Relaxed point defects in Zn2P2O7 (C2/c)

Each is one defect in a periodic cell, named by the atoms that it adds and removes. Nearby atoms may have rearranged, and its site needn't be the most stable one. Unless it was free, the lattice is the bulk crystal's, which may come from another functional.

N in place of one O atom (NO55P16Zn16, charge +3), loosely relaxed in HSE06:
88
Lattice="-4.1297 0 -8.6941 6.7779 -8.2583 -0.0368 -6.7779 -8.2583 0.0368" pbc="T T T"
Zn -1.022 -6.707 -8.666
Zn -4.522 -10.769 -8.433
O -2.842 -6.974 -7.815
O 0.011 -5.35 -7.751
O -2.805 -1.338 -7.76
O -6.406 -11.125 -7.714
O 0.796 -11.036 -7.685
O -6.278 -5.273 -7.705
O -3.376 -9.446 -7.624
O -3.551 -4.175 -7.632
O -3.637 -12.424 -7.462
O -0.229 -8.365 -7.54
O -7.072 -8.171 -7.401
O 2.493 -7.35 -6.958
P -3.339 -8.124 -6.942
P 0.034 -4.107 -6.938
P -6.507 -4.004 -6.928
O -1.29 -12.023 -6.788
O -4.786 -7.62 -6.557
N 2.105 -8.373 -6.471
O -1.44 -3.769 -6.357
P -2.951 -4.062 -6.271
P -3.172 -1.216 -6.337
P -2.72 -12.416 -6.242
P 0.225 -8.339 -6.107
P -6.228 -8.14 -6.128
O -5.887 -12.453 -5.655
O -3.517 -2.618 -5.709
O -2.714 -13.775 -5.601
O -2.529 -8.177 -5.645
O -6.119 -9.461 -5.452
O -5.931 -4.09 -5.509
O 0.095 -7.033 -5.442
O -3.121 -11.276 -5.312
O 0.011 -9.572 -5.305
O -3.27 -5.103 -5.266
O -2.393 -0.451 -5.342
O -6.682 -7.005 -5.206
Zn -5.032 -10.851 -4.63
Zn -1.692 -14.899 -4.427
Zn -2.134 -9.778 -4.358
Zn -2.276 -6.668 -4.308
Zn 1.008 -5.656 -4.262
Zn -5.47 -5.65 -4.314
Zn 0.95 -10.889 -4.075
O -4.231 -6.998 -3.453
O -0.876 -5.423 -3.542
Zn -2.451 -1.404 -3.51
O -4.005 -9.508 -3.392
O 2.343 -9.529 -3.363
O 2.088 -7.053 -3.386
O -1.489 -2.995 -3.398
O -0.951 -11.078 -3.345
O -0.812 -13.573 -3.224
O 1.774 -4.038 -3.239
O -1.548 -8.2 -3.139
O 1.79 -12.42 -3.014
O 5.17 -7.988 -2.941
P -1.333 -4.28 -2.654
P -4.465 -8.273 -2.65
P -1.222 -12.318 -2.505
O -6.028 -8.466 -2.48
P 2.03 -8.265 -2.521
O -2.753 -12.378 -2.174
O -2.736 -4.814 -2.163
P -4.297 -12.353 -1.857
O 0.598 -8.526 -1.917
P -0.955 -8.3 -1.753
P -7.383 -8.193 -1.73
P -4.147 -4.252 -1.711
O -0.477 -4.162 -1.409
O 2.962 -8.237 -1.316
O -0.493 -12.197 -1.177
O -3.896 -8.156 -1.245
O 2.772 -11.189 -1.082
O 2.115 -5.353 -1.142
O -0.991 -1.235 -1.056
O -4.574 -11.099 -1.031
O -1.446 -9.499 -0.976
O -1.158 -7.01 -0.967
O -0.508 -15.327 -0.798
O -4.588 -5.402 -0.797
Zn 0.241 -2.636 -0.339
Zn 0.302 -13.728 -0.214
Zn 3.863 -9.849 -0.21
Zn 0.12 -5.704 -0.185
Zn -3.347 -9.744 -0.055
Zn -3.058 -6.651 -0.087

N in place of one O atom (NO55P16Zn16, charge +2, atomic moments summing to 0.8 μB), loosely relaxed in HSE06:
88
Lattice="-4.1297 0 -8.6941 6.7779 -8.2583 -0.0368 -6.7779 -8.2583 0.0368" pbc="T T T"
Zn -0.985 -6.749 -8.61
Zn -4.532 -10.786 -8.454
O -2.832 -6.989 -7.812
O -2.823 -1.349 -7.774
O -6.406 -11.108 -7.713
O -6.346 -5.283 -7.686
O -0.022 -5.317 -7.737
O -5.943 -2.805 -7.668
O -3.402 -9.45 -7.624
O -3.545 -4.19 -7.627
O -0.248 -8.382 -7.531
O -3.629 -12.416 -7.432
O -7.071 -8.175 -7.408
P -3.355 -8.128 -6.943
O 2.56 -7.286 -6.879
P 0.007 -4.074 -6.925
P -6.514 -4 -6.929
O -1.285 -11.927 -6.798
O -4.797 -7.597 -6.582
N 2.093 -8.418 -6.447
O -1.453 -3.699 -6.352
P -3.272 -1.132 -6.369
P -2.968 -4.011 -6.259
P -2.692 -12.364 -6.227
P 0.363 -8.363 -6.137
P -6.222 -8.147 -6.139
O -3.571 -2.589 -5.73
O -2.634 -13.695 -5.558
O -5.908 -12.43 -5.646
O -2.571 -8.176 -5.633
O -6.085 -9.464 -5.464
O 0.108 -7.062 -5.465
O -5.945 -4.106 -5.509
O -2.359 -0.468 -5.39
O -3.114 -11.219 -5.313
O 0.029 -9.578 -5.31
O -3.246 -5.062 -5.251
O -6.693 -7.027 -5.211
Zn -5.011 -10.851 -4.612
Zn -1.73 -14.969 -4.467
Zn -2.057 -9.761 -4.382
Zn -2.279 -6.657 -4.338
Zn 1.006 -5.699 -4.316
Zn -5.565 -5.65 -4.244
Zn 0.974 -10.879 -4.104
Zn -2.456 -1.434 -3.611
O -4.257 -6.993 -3.452
O -0.876 -5.44 -3.523
O -4 -9.505 -3.386
O 2.098 -7.055 -3.372
O -1.508 -3.021 -3.39
O -0.93 -11.108 -3.324
O 2.354 -9.54 -3.341
O -0.788 -13.605 -3.245
O 1.791 -4.077 -3.25
O -1.548 -8.191 -3.134
O 1.795 -12.411 -2.997
O 5.156 -8.031 -2.982
P -4.472 -8.274 -2.651
P -1.345 -4.299 -2.639
P -1.199 -12.359 -2.499
O -6.035 -8.477 -2.481
P 2.04 -8.27 -2.515
O -2.738 -12.438 -2.188
O -2.745 -4.833 -2.127
P -4.283 -12.382 -1.865
O 0.6 -8.536 -1.921
P -7.408 -8.207 -1.757
P -0.952 -8.305 -1.75
P -4.163 -4.262 -1.681
O -0.472 -4.169 -1.406
O 2.964 -8.241 -1.306
O -0.494 -12.258 -1.156
O -3.907 -8.155 -1.243
O 2.132 -5.38 -1.139
O -1.006 -1.245 -1.076
O 2.77 -11.204 -1.045
O -4.557 -11.128 -1.043
O -1.453 -9.501 -0.977
O -1.134 -7.01 -0.961
O -0.573 -15.308 -0.87
O -4.625 -5.414 -0.781
Zn 0.209 -2.635 -0.292
Zn 3.874 -9.844 -0.194
Zn 0.205 -5.713 -0.233
Zn 0.266 -13.808 -0.091
Zn -3.061 -6.656 -0.1
Zn -3.402 -9.746 -0.025

N in place of one O atom (NO55P16Zn16, charge +1), loosely relaxed in HSE06:
88
Lattice="-4.1297 0 -8.6941 6.7779 -8.2583 -0.0368 -6.7779 -8.2583 0.0368" pbc="T T T"
Zn -4.173 -2.618 -8.667
Zn -1.006 -6.697 -8.617
Zn -4.498 -10.825 -8.484
O -2.842 -6.998 -7.792
O -2.942 -1.253 -7.783
O -6.347 -11.12 -7.681
O 0.737 -11.063 -7.691
O -3.369 -9.465 -7.698
O -6.369 -5.297 -7.722
O 0.043 -5.328 -7.726
O -3.637 -12.483 -7.457
O -0.34 -8.333 -7.514
O -3.567 -4.163 -7.476
O -7.08 -8.2 -7.442
O -4.008 -15.502 -7.067
P -3.35 -8.17 -6.957
P 0.031 -4.085 -6.899
P -6.557 -4.038 -6.93
O -1.32 -11.992 -6.772
P -3.316 -0.356 -6.662
O -4.81 -7.682 -6.608
N 1.935 -8.33 -6.308
O -1.408 -3.735 -6.338
P -2.748 -12.388 -6.218
P -6.253 -8.156 -6.153
P 0.282 -8.287 -6.129
P -2.948 -4.024 -6.091
O -5.868 -12.453 -5.621
O -2.595 -8.262 -5.64
O -2.698 -13.674 -5.467
O -9.13 -8.482 -5.496
O -5.958 -4.154 -5.529
O -3.174 -11.198 -5.368
O -6.165 -9.458 -5.434
O -0.061 -6.996 -5.425
O -3.48 -2.783 -5.386
O 0.036 -9.522 -5.299
O -6.708 -6.998 -5.275
O -3.099 -5.274 -5.27
Zn -5.055 -10.832 -4.582
Zn -1.97 -6.677 -4.492
Zn -1.728 -14.983 -4.428
Zn 1.216 -10.858 -4.31
Zn -2.092 -9.791 -4.334
Zn 1.042 -5.654 -4.261
Zn -5.578 -5.672 -4.213
Zn -2.475 -1.59 -4.012
O -0.936 -11.122 -3.376
O -3.995 -9.53 -3.376
O 2.408 -9.511 -3.354
O -4.425 -7.046 -3.403
O 2.135 -7.025 -3.403
O -0.781 -5.404 -3.394
O -0.745 -13.614 -3.287
O -1.351 -2.953 -3.29
O 1.793 -4.023 -3.193
O -1.564 -8.166 -3.131
O 5.168 -8.201 -3.092
O 1.824 -12.391 -3.029
P -1.181 -12.365 -2.552
P -4.534 -8.327 -2.625
P 2.081 -8.25 -2.551
P -1.268 -4.24 -2.552
O -6.058 -8.706 -2.381
O -2.715 -12.534 -2.229
O -2.709 -4.739 -2.103
O 0.623 -8.504 -1.982
P -4.245 -12.365 -1.827
P -7.472 -8.304 -1.801
P -0.92 -8.285 -1.765
P -4.165 -4.239 -1.697
O 2.966 -8.184 -1.315
O -0.455 -4.122 -1.272
O -0.48 -12.268 -1.201
O -3.914 -8.184 -1.236
O -0.623 -15.299 -1.052
O 2.129 -5.366 -1.116
O 2.68 -11.201 -1.003
O -4.429 -11.136 -0.98
O -1.409 -9.496 -1.003
O -1.124 -1.232 -0.983
O -1.101 -7.007 -0.948
O -4.617 -5.425 -0.83
Zn 0.25 -13.852 -0.177
Zn 3.771 -9.794 -0.214
Zn -3.034 -6.671 -0.18
Zn 0.209 -5.658 -0.127
Zn -3.339 -9.772 -0.043

N in place of one O atom (NO55P16Zn16, atomic moments summing to 0.7 μB), relaxed in HSE06:
88
Lattice="-4.1297 0 -8.6941 6.7779 -8.2583 -0.0368 -6.7779 -8.2583 0.0368" pbc="T T T"
Zn -7.7 -6.71 -8.551
Zn -0.991 -6.726 -8.581
Zn -4.253 -2.588 -8.571
Zn -4.442 -10.848 -8.525
O -3.015 -1.246 -7.808
O -2.8 -15.28 -7.694
O -6.289 -11.135 -7.669
O 0.636 -11.117 -7.691
O -3.33 -9.473 -7.699
O -2.828 -7.009 -7.721
O -6.574 -5.338 -7.722
O 0.075 -5.349 -7.716
O -0.26 -8.353 -7.472
O -3.63 -4.211 -7.46
O -3.667 -12.458 -7.438
O -7.026 -8.313 -7.419
P 0.124 -12.341 -6.947
P -10.012 -8.278 -6.915
P -3.324 -8.202 -6.916
P 0.048 -4.093 -6.907
O -1.384 -11.991 -6.621
N 1.987 -8.108 -6.55
O -4.791 -7.765 -6.513
O -1.421 -3.726 -6.443
P -2.853 -12.355 -6.155
P 0.431 -8.281 -6.108
P -6.257 -8.203 -6.11
P -2.928 -4.083 -6.113
O -5.917 -12.457 -5.585
O -9.323 -8.354 -5.55
O -2.554 -8.311 -5.608
O -5.954 -4.211 -5.562
O -3.293 -11.135 -5.359
O -0.001 -7.023 -5.368
O -3.441 -2.859 -5.37
O -2.883 -13.609 -5.343
O -6.251 -9.473 -5.326
O 0.207 -9.506 -5.251
O -6.755 -7.01 -5.308
O -3.002 -5.337 -5.3
Zn -1.813 -14.986 -4.48
Zn -5.138 -10.846 -4.502
Zn 1.447 -10.847 -4.488
Zn -1.876 -6.71 -4.475
Zn -2.181 -9.792 -4.25
Zn -5.661 -5.674 -4.177
Zn 1.07 -5.672 -4.239
Zn -2.384 -1.553 -4.172
O -1.13 -11.186 -3.362
O 2.541 -9.516 -3.363
O -4.501 -7.034 -3.381
O 2.168 -7.047 -3.387
O -0.764 -5.379 -3.359
O -1.259 -2.913 -3.359
O -0.752 -13.662 -3.304
O -4.091 -9.515 -3.33
O 1.812 -4.064 -3.154
O 1.806 -12.318 -3.109
O -1.577 -8.176 -3.101
O 5.168 -8.2 -3.127
P -4.584 -8.295 -2.575
P 2.117 -8.292 -2.56
P -1.254 -4.177 -2.565
P -1.225 -12.434 -2.542
O -2.727 -12.764 -2.162
O -6.098 -8.631 -2.238
O -2.726 -4.602 -2.165
O 0.646 -8.623 -2.088
P -7.569 -8.294 -1.769
P -0.871 -8.295 -1.757
P -4.199 -4.178 -1.765
P 2.548 -4.179 -1.825
O 2.938 -8.199 -1.278
O -0.482 -4.057 -1.258
O -0.485 -12.324 -1.215
O -3.875 -8.178 -1.232
O 2.072 -5.405 -1.062
O -0.84 -15.306 -0.982
O -4.326 -11.188 -0.969
O 2.583 -11.171 -1.008
O -1.36 -9.516 -1
O -0.96 -7.034 -0.951
O -4.685 -5.38 -0.97
O -1.217 -1.259 -1.003
Zn 3.708 -9.811 -0.194
Zn 0.203 -5.675 -0.153
Zn 0.258 -13.931 -0.128
Zn -3.272 -9.793 -0.083

N in place of one O atom (NO55P16Zn16, charge -1), loosely relaxed in HSE06:
88
Lattice="-4.1297 0 -8.6941 6.7779 -8.2583 -0.0368 -6.7779 -8.2583 0.0368" pbc="T T T"
Zn -4.485 -10.818 -8.541
Zn -7.789 -6.713 -8.495
Zn -0.987 -6.75 -8.548
Zn -4.248 -2.532 -8.531
O -2.907 -1.268 -7.798
O -2.854 -15.294 -7.652
O -6.319 -11.108 -7.672
O 0.642 -11.136 -7.701
O -3.371 -9.452 -7.687
O -2.842 -6.986 -7.728
O -6.593 -5.351 -7.716
O 0.073 -5.327 -7.722
O -3.632 -4.205 -7.459
O -3.672 -12.431 -7.432
O -0.392 -8.376 -7.447
O -6.998 -8.281 -7.421
P 0.125 -12.349 -6.948
P -3.336 -8.174 -6.917
P 0.047 -4.074 -6.908
P -3.288 -0.062 -6.898
O -1.382 -11.988 -6.625
N 1.987 -8.335 -6.552
O -4.791 -7.711 -6.508
O -1.424 -3.721 -6.438
P -2.852 -12.338 -6.152
P 0.486 -8.324 -6.164
P -6.248 -8.175 -6.105
P -2.929 -4.091 -6.112
O -5.912 -12.428 -5.591
O -9.192 -8.375 -5.576
O -2.58 -8.282 -5.604
O -5.952 -4.208 -5.563
O -3.265 -11.111 -5.355
O 0.058 -7.036 -5.41
O -3.446 -2.878 -5.36
O -2.886 -13.589 -5.334
O -6.216 -9.452 -5.332
O 0.105 -9.527 -5.26
O -6.746 -6.987 -5.298
O -2.98 -5.351 -5.306
Zn -1.823 -15.009 -4.51
Zn -5.097 -10.817 -4.485
Zn 1.444 -10.791 -4.53
Zn -1.787 -6.713 -4.53
Zn -2.034 -9.769 -4.338
Zn 1.087 -5.687 -4.285
Zn -5.671 -5.652 -4.153
Zn -2.368 -1.529 -4.209
O 2.554 -9.506 -3.379
O -4.544 -7.021 -3.353
O 2.169 -7.034 -3.374
O -0.756 -5.355 -3.367
O -1.254 -2.894 -3.373
O -0.752 -13.667 -3.307
O -1.151 -11.199 -3.334
O -4.071 -9.49 -3.33
O 1.826 -4.079 -3.17
O 1.803 -12.288 -3.104
O -1.568 -8.161 -3.113
O 5.177 -8.198 -3.119
P -4.587 -8.292 -2.564
P 2.118 -8.291 -2.569
P -1.249 -4.155 -2.571
P -1.232 -12.453 -2.53
O -2.727 -12.817 -2.161
O -6.097 -8.664 -2.209
O -2.726 -4.572 -2.167
O 0.646 -8.656 -2.118
P -7.568 -8.294 -1.76
P -0.867 -8.292 -1.766
P -4.202 -4.158 -1.76
P 2.553 -4.195 -1.835
O 2.927 -8.196 -1.283
O -0.478 -4.027 -1.264
O -0.5 -12.338 -1.197
O -3.882 -8.162 -1.22
O 2.072 -5.408 -1.057
O -0.836 -15.295 -0.993
O -4.305 -11.198 -0.997
O 2.582 -11.154 -0.997
O -1.378 -9.493 -1.002
O -0.914 -7.021 -0.977
O -4.694 -5.356 -0.961
O -1.231 -1.249 -0.986
Zn 3.694 -9.787 -0.157
Zn 0.21 -5.65 -0.175
Zn 0.242 -13.945 -0.084
Zn -3.424 -9.769 0.011
